Relaxed surfaces of CoTiO3 (R32)

Miller indices refer to the conventional cell with roughly a = 5.1 Å, c = 13.8 Å. A slab's termination, or an adsorbate's site, needn't be the most stable one. Unless it was free, the lattice is the bulk crystal's, which may come from another functional.

A (01-12) slab (12 Co, 36 O and 12 Ti atoms), relaxed in r2SCAN:
60
Lattice="5.0589 0 0 0 10.902 0 0 0 24.5346" pbc="T T F"
O 4.284 0.995 7.539
O 3.37 3.739 7.457
O 4.284 6.446 7.539
O 3.37 9.19 7.457
Co 2.636 1.949 7.914
Co 2.636 7.4 7.914
Ti 4.783 4.683 7.989
Ti 4.783 10.134 7.989
O 1.476 0.416 8.461
O 0.897 3.128 8.505
O 1.476 5.867 8.461
O 0.897 8.579 8.505
Ti 0.072 1.625 9.243
Ti 0.072 7.076 9.243
Co 2.469 4.363 9.31
Co 2.469 9.814 9.31
O 4.312 5.115 9.718
O 4.312 10.566 9.719
O 3.416 2.323 9.829
O 3.416 7.774 9.829
O 0.867 1.506 11.016
O 0.867 6.957 11.016
O 1.803 4.159 11.183
O 1.803 9.61 11.183
Ti 2.547 2.3 11.531
Co 0.028 4.97 11.53
Ti 2.547 7.751 11.531
Co 0.028 10.421 11.531
O 3.417 0.756 12.267
O 4.027 3.482 12.267
O 3.417 6.207 12.267
O 4.027 8.933 12.267
Co 0.028 1.993 13.004
Ti 2.547 4.663 13.003
Co 0.028 7.444 13.004
Ti 2.547 10.114 13.003
O 1.803 2.804 13.351
O 1.803 8.255 13.351
O 0.867 0.006 13.518
O 0.867 5.457 13.519
O 3.416 4.64 14.705
O 3.416 10.091 14.705
O 4.312 1.848 14.816
O 4.312 7.299 14.816
Co 2.469 2.6 15.224
Co 2.469 8.051 15.224
Ti 0.072 5.338 15.292
Ti 0.072 10.789 15.292
O 0.897 3.836 16.029
O 0.897 9.287 16.03
O 1.476 1.096 16.074
O 1.476 6.547 16.074
Ti 4.783 2.28 16.546
Ti 4.783 7.731 16.546
Co 2.636 5.015 16.621
Co 2.636 10.466 16.621
O 4.284 0.517 16.996
O 4.284 5.968 16.996
O 3.37 3.224 17.077
O 3.37 8.675 17.078

A (01-15) slab (20 Co, 60 O and 20 Ti atoms), relaxed in r2SCAN:
100
Lattice="5.0589 0 0 0 17.2627 0 0 0 26.5464" pbc="T T F"
O 4.09 15.071 7.32
Co 4.977 16.696 7.72
O 4.857 5.493 7.811
O 3.297 9.73 7.817
O 0.721 1.114 7.932
Co 5.058 13.554 7.899
O 1.85 13.742 8.119
O 0.725 8.531 8.465
O 3.216 17.255 8.459
Ti 4.735 10.119 8.631
Ti 2.698 15.317 8.622
Ti 2.244 1.581 8.827
Ti 4.982 6.891 8.853
O 4.366 12.109 8.895
Co 4.957 4.02 8.963
O 1.711 3.461 9.147
O 0.923 15.968 9.291
O 3.294 7.333 9.465
O 3.919 2.515 9.589
Co 2.394 9.245 9.56
Co 2.57 12.613 9.604
O 1.461 11 9.687
Co 4.976 0.924 9.891
O 3.504 14.74 10.133
O 0.807 6.165 10.322
O 4.242 9.973 10.433
O 1.769 1.322 10.568
Ti 2.482 3.394 10.904
Ti 0.149 11.747 10.869
O 0.912 13.511 10.853
Ti 0.205 15.294 10.945
O 3.381 4.965 11.025
Ti 2.47 6.726 11.023
O 1.787 8.48 11.443
O 4.383 17.096 11.38
O 3.404 12.296 11.572
O 0.909 3.719 11.849
Co 0.016 9.076 12.04
O 1.585 16.004 12.032
Co 2.589 0.418 12.11
Co 2.619 14.291 12.102
Co 0.02 5.676 12.186
O 4.022 7.395 12.209
O 3.403 2.405 12.449
O 0.876 11.046 12.445
O 4.377 14.955 12.736
O 1.808 6.346 12.911
Ti 2.624 11.59 13.145
O 0.871 1.219 13.273
Ti 5.017 2.911 13.25
O 3.46 9.85 13.273
Ti 5.017 16.789 13.296
Ti 2.624 8.11 13.401
O 1.808 13.354 13.635
O 4.377 4.745 13.81
O 3.403 0.033 14.097
O 0.876 8.654 14.101
O 4.022 12.305 14.337
Co 2.589 2.02 14.437
Co 2.619 5.409 14.445
Co 0.02 14.025 14.36
O 1.585 3.696 14.514
Co 0.016 10.624 14.506
O 0.909 15.981 14.698
O 3.404 7.404 14.975
O 1.787 11.221 15.103
O 4.383 2.604 15.167
Ti 2.47 12.974 15.523
O 3.381 14.736 15.522
Ti 0.205 4.407 15.601
Ti 2.482 16.306 15.642
O 0.912 6.19 15.694
Ti 0.149 7.954 15.678
O 1.769 1.115 15.979
O 4.242 9.727 16.114
O 0.807 13.535 16.225
O 3.504 4.96 16.414
Co 4.976 1.513 16.655
Co 2.57 7.087 16.942
O 1.461 8.7 16.859
Co 2.394 10.455 16.987
O 3.919 17.186 16.957
O 3.294 12.367 17.082
O 0.923 3.732 17.255
O 1.711 16.239 17.399
Co 4.957 15.681 17.584
Ti 2.244 0.856 17.72
O 4.366 7.591 17.652
Ti 4.982 12.809 17.694
Ti 2.698 4.383 17.925
Ti 4.735 9.581 17.915
O 3.216 2.446 18.088
O 0.725 11.169 18.081
O 1.85 5.958 18.427
O 0.721 1.324 18.615
Co 5.058 6.146 18.647
O 3.297 9.97 18.73
O 4.857 14.207 18.736
Co 4.977 3.004 18.827
O 4.09 4.63 19.226

A (10-14) slab (16 Co, 48 O and 16 Ti atoms), relaxed in r2SCAN with the first 36 atoms held:
80
Lattice="5.0589 0 0 0 14.8736 0 0 0 25.5455" pbc="T T F"
O 1.793 0.725 10.851
O 1.793 8.162 10.851
O 3.362 4.575 10.954
O 3.362 12.011 10.954
Co 2.529 2.526 11.223
Ti 2.529 6.297 11.157
Co 2.529 9.963 11.223
Ti 2.529 13.734 11.157
Co 0 0.361 11.611
Co 0 7.798 11.611
Ti 0 4.027 11.678
Ti 0 11.464 11.678
O 0.833 5.749 11.88
O 0.833 13.186 11.88
O 4.322 2.162 11.983
O 4.322 9.599 11.983
O 1.473 3.164 12.773
O 3.393 6.883 12.773
O 1.473 10.601 12.773
O 3.393 14.319 12.773
O 4.322 4.166 13.562
O 4.322 11.603 13.562
O 0.833 0.579 13.666
O 0.833 8.016 13.666
Ti 0 2.301 13.868
Co 0 5.967 13.934
Ti 0 9.738 13.868
Co 0 13.404 13.934
Co 2.529 3.802 14.323
Co 2.529 11.239 14.323
Ti 2.529 0.032 14.389
Ti 2.529 7.468 14.389
O 3.362 1.754 14.591
O 3.362 9.191 14.591
O 1.793 5.603 14.695
O 1.793 13.04 14.695
O 3.673 0.049 7.58
O 3.673 7.485 7.58
O 1.118 1.58 8.01
O 4.345 4.449 7.987
O 1.118 9.017 8.01
O 4.345 11.886 7.987
Co 4.881 6.285 8.513
Co 4.881 13.722 8.513
Ti 4.997 2.824 8.605
Ti 4.997 10.261 8.605
Ti 2.516 0.534 8.768
Ti 2.516 7.971 8.769
Co 2.655 4.394 9.028
Co 2.655 11.831 9.028
O 1.719 6.133 9.1
O 1.719 13.569 9.1
O 3.41 2.293 9.311
O 3.41 9.73 9.311
O 0.934 3.517 10.025
O 0.933 10.954 10.025
O 3.986 7.052 10.101
O 3.986 14.489 10.101
O 0.929 2.906 15.432
O 0.929 10.343 15.432
O 3.994 6.619 15.456
O 3.994 14.056 15.456
O 1.903 0.149 16.363
O 1.903 7.586 16.362
Ti 2.357 5.621 16.478
Ti 2.357 13.058 16.478
O 3.382 4.099 16.558
O 3.382 11.535 16.558
Co 2.613 2.014 16.703
Co 2.613 9.451 16.703
Co 0.042 7.301 16.893
Co 0.042 14.737 16.893
Ti 0.171 3.249 17.16
Ti 0.171 10.686 17.16
O 4.368 1.575 17.327
O 0.769 5.348 17.302
O 4.368 9.012 17.327
O 0.769 12.784 17.302
O 1.514 2.795 18.115
O 1.514 10.232 18.115

A (10-11) slab (12 Co, 36 O and 12 Ti atoms), relaxed in r2SCAN:
60
Lattice="5.0589 0 0 0 9.6572 0 0 0 27.2278" pbc="T T F"
O 1.085 4.581 7.372
Co 2.61 3.598 7.941
O 4.239 2.663 8.23
O 1.892 7.668 8.233
Co 0.124 8.267 8.195
O 3.496 5.295 8.608
O 0.78 0.366 8.724
Ti 0.111 4.37 8.788
O 1.491 3.004 9.434
Ti 2.315 9.18 9.431
O 3.933 7.959 9.511
Ti 2.544 6.434 9.644
Ti 4.973 1.824 9.756
O 0.874 5.723 10.041
O 3.343 0.886 10.217
O 4.336 3.41 10.683
O 1.69 8.238 10.812
Co 2.526 2.713 11.121
Co 4.959 7.416 11.196
O 3.375 6.118 11.426
O 0.887 1.29 11.515
Co 5.032 4.71 11.95
Co 2.545 9.63 12.041
O 1.777 4.022 12.39
O 4.306 8.851 12.393
O 0.799 6.561 12.922
O 3.36 1.779 12.962
Ti 5.058 0.916 13.134
Ti 2.514 5.706 13.11
O 3.967 4.402 13.613
O 1.458 9.23 13.614
Ti 2.516 3.099 14.117
Ti 5.056 7.888 14.094
O 0.8 2.244 14.304
O 3.359 7.024 14.265
O 1.777 4.782 14.837
O 4.306 9.61 14.833
Co 2.544 8.832 15.186
Co 5.033 4.095 15.276
O 0.885 7.513 15.712
O 3.375 2.686 15.801
Co 4.959 1.387 16.031
Co 2.525 6.091 16.107
O 1.69 0.566 16.416
O 4.335 5.393 16.545
O 3.342 7.916 17.01
O 0.872 3.08 17.186
Ti 4.973 6.979 17.472
Ti 2.543 2.368 17.582
O 3.933 0.843 17.715
O 1.49 5.8 17.794
Ti 2.315 9.28 17.798
Ti 0.11 4.432 18.437
O 0.778 8.438 18.503
O 3.494 3.507 18.619
Co 0.124 0.538 19.033
O 1.893 1.135 18.994
O 4.237 6.14 18.997
Co 2.609 5.204 19.286
O 1.083 4.222 19.854

A (22-43) slab (20 Co, 60 O and 20 Ti atoms, net moment 2 μB), relaxed in r2SCAN with the first 34 atoms held:
100
Lattice="8.7622 0 0 1.4604 9.5462 0 0 0 26.9169" pbc="T T F"
O 2.736 1.744 11.317
O 8.947 1.744 11.317
Ti 1.46 0.204 11.658
Co 4.381 0.756 11.809
Co 7.302 2.342 12.245
O 8.762 6.267 12.228
O 1.46 8.647 12.25
O 4.399 8.655 12.22
O 7.284 8.655 12.22
Ti 1.46 2.893 12.396
O 3.105 6.182 12.536
O 5.657 6.182 12.536
Ti 4.381 4.642 12.877
Co 7.302 5.194 13.029
O 1.46 1.158 13.448
O 5.859 3.547 13.44
O 8.745 3.547 13.44
O 2.921 3.539 13.469
Co 1.46 6.78 13.464
Ti 4.381 7.331 13.616
O 4.566 1.074 13.756
O 7.117 1.074 13.756
Ti 7.302 9.08 14.097
Co 8.762 0.085 14.248
Co 2.921 1.672 14.684
O 4.381 5.596 14.667
O 2.903 7.985 14.659
O 5.841 7.977 14.689
O 8.78 7.985 14.659
Ti 5.841 2.223 14.835
O 1.276 5.512 14.975
O 7.486 5.512 14.975
Ti 8.762 3.972 15.316
Co 2.921 4.523 15.468
O 9.243 5.984 6.982
O 5.923 6.936 7.17
O 3.353 7.75 7.536
Ti 1.239 4.395 7.778
Ti 4.632 6.144 8.007
Co 7.491 6.107 8.02
Co 1.655 7.003 8.1
O 1.448 2.608 8.261
O 2.864 5.114 8.255
O 5.866 4.867 8.562
O 7.053 2.223 8.773
O 8.604 4.56 8.887
Ti 4.184 8.695 8.872
O 5.828 9.412 8.91
O 4.544 2.506 8.972
Co 8.829 1.67 9.326
Ti 5.871 0.953 9.362
O 1.394 0.013 9.734
Co 2.819 2.896 9.703
O 4.499 7.028 9.73
O 8.685 9.255 9.721
Ti 5.74 3.593 9.858
O 1.34 6.79 10.005
O 7.531 6.777 10.024
Ti 8.645 5.242 10.641
Co 2.956 5.828 10.593
O 5.836 1.761 11.033
O 1.521 4.19 10.985
O 4.347 4.305 10.961
O 7.233 4.114 11.121
Co 5.956 7.603 11.068
Ti 8.758 8.011 11.054
O 4.274 2.916 15.823
O 7.223 3.018 15.802
O 1.448 2.891 15.903
Co 5.839 6.045 15.934
O 5.883 0.58 15.962
Ti 8.796 6.659 16.032
O 0.2 0.421 16.185
O 2.796 0.384 16.237
Ti 2.897 8.573 16.448
Co 5.925 8.897 16.565
O 1.487 7.344 17.034
O 8.745 4.931 17.147
O 7.304 7.299 17.052
O 4.444 7.431 17.071
Ti 1.088 1.658 17.393
Ti 4.199 3.257 17.648
O 3.093 4.85 17.643
O 5.565 4.904 17.564
Co 6.723 0.952 17.82
Co 7.18 3.792 17.782
O 8.405 2.271 18.151
O 2.767 2.218 18.332
Co 1.431 5.658 18.299
O 5.682 2.534 18.382
O 2.803 9.407 18.411
Ti 4.426 6.287 18.483
O 6.348 9.335 18.522
Co 3.161 0.371 18.749
Ti 7.386 7.718 18.886
O 8.786 9.144 18.998
Co 1.497 8.07 19.053
O 8.945 6.748 19.407
O 2.884 6.786 19.36
O 5.874 6.846 19.498
